Relaxed surfaces of ErV17B36 (P6/mmm)

Miller indices refer to the conventional cell with roughly a = 5.2 Å, c = 18.4 Å. A slab's termination, or an adsorbate's site, needn't be the most stable one. Unless it was free, the lattice is the bulk crystal's, which may come from another functional.

A (0001) slab (72 B, 2 Er and 34 V atoms), relaxed in r2SCAN:
108
Lattice="5.192 0 0 0 8.9927 0 0 0 33.6864" pbc="T T F"
Er 0 0.005 7.435
V 0 6.067 8.022
V 2.596 7.414 8.034
B 1.74 0.043 9.265
B 3.452 0.043 9.265
B 0.858 1.529 9.289
B 4.334 1.529 9.289
B 1.745 2.998 9.313
B 3.447 2.998 9.313
B 0.859 4.46 9.263
B 4.333 4.46 9.263
B 1.734 5.942 9.286
B 3.458 5.942 9.286
B 0.871 7.514 9.334
B 4.321 7.514 9.334
V 2.596 1.516 10.845
V 0 2.997 10.833
V 0 0.004 10.851
V 2.596 4.478 10.866
V 0 5.988 10.876
V 2.596 7.503 10.88
B 0.867 1.499 12.319
B 4.325 1.499 12.319
B 1.729 2.997 12.322
B 3.463 2.997 12.322
B 0.865 4.499 12.321
B 4.327 4.499 12.321
B 1.732 5.999 12.323
B 3.46 5.999 12.323
B 0.864 7.492 12.331
B 4.328 7.492 12.331
B 1.732 8.99 12.319
B 3.46 8.99 12.319
V 0 0.003 13.839
V 2.596 1.495 13.837
V 0 2.999 13.835
V 2.596 4.499 13.838
V 0 5.994 13.849
V 2.596 7.494 13.851
B 1.73 0 15.336
B 3.462 0 15.336
B 0.866 1.499 15.332
B 4.326 1.499 15.332
B 1.731 2.997 15.333
B 3.461 2.997 15.333
B 0.865 4.495 15.336
B 4.327 4.495 15.336
B 1.731 5.994 15.339
B 3.461 5.994 15.339
B 0.865 7.494 15.339
B 4.327 7.494 15.339
V 0 0 16.842
V 2.596 1.498 16.843
V 0 2.996 16.844
V 2.596 4.496 16.845
V 0 5.994 16.844
V 2.596 7.493 16.842
B 0.865 1.497 18.347
B 4.327 1.497 18.347
B 1.731 2.997 18.347
B 3.461 2.997 18.347
B 0.866 4.496 18.35
B 4.326 4.496 18.35
B 1.73 5.995 18.354
B 3.462 5.995 18.354
B 0.865 7.493 18.353
B 4.327 7.493 18.353
B 1.731 8.991 18.351
B 3.461 8.991 18.351
V 0 0.002 19.849
V 2.596 1.497 19.838
V 0 2.997 19.835
V 2.596 4.499 19.847
V 0 5.991 19.85
V 2.596 7.495 19.851
B 1.731 0.002 21.365
B 3.461 0.002 21.365
B 0.864 1.502 21.363
B 4.328 1.502 21.363
B 1.732 2.996 21.355
B 3.46 2.996 21.355
B 0.864 4.494 21.368
B 4.328 4.494 21.368
B 1.729 5.995 21.368
B 3.463 5.995 21.368
B 0.867 7.494 21.364
B 4.325 7.494 21.364
V 2.596 1.492 22.81
V 0 3.006 22.807
V 2.596 4.501 22.835
V 0 6.013 22.842
V 0 8.974 22.82
V 2.596 7.493 22.853
B 0.862 1.445 24.401
B 4.33 1.445 24.401
B 1.725 3.017 24.353
B 3.467 3.017 24.353
B 0.856 4.539 24.422
B 4.336 4.539 24.422
B 1.738 6.025 24.398
B 3.454 6.025 24.398
B 0.851 7.495 24.374
B 4.341 7.495 24.374
B 1.737 8.956 24.424
B 3.454 8.956 24.424
V 2.596 1.571 25.665
V 0 2.918 25.653
Er 2.596 4.502 26.252
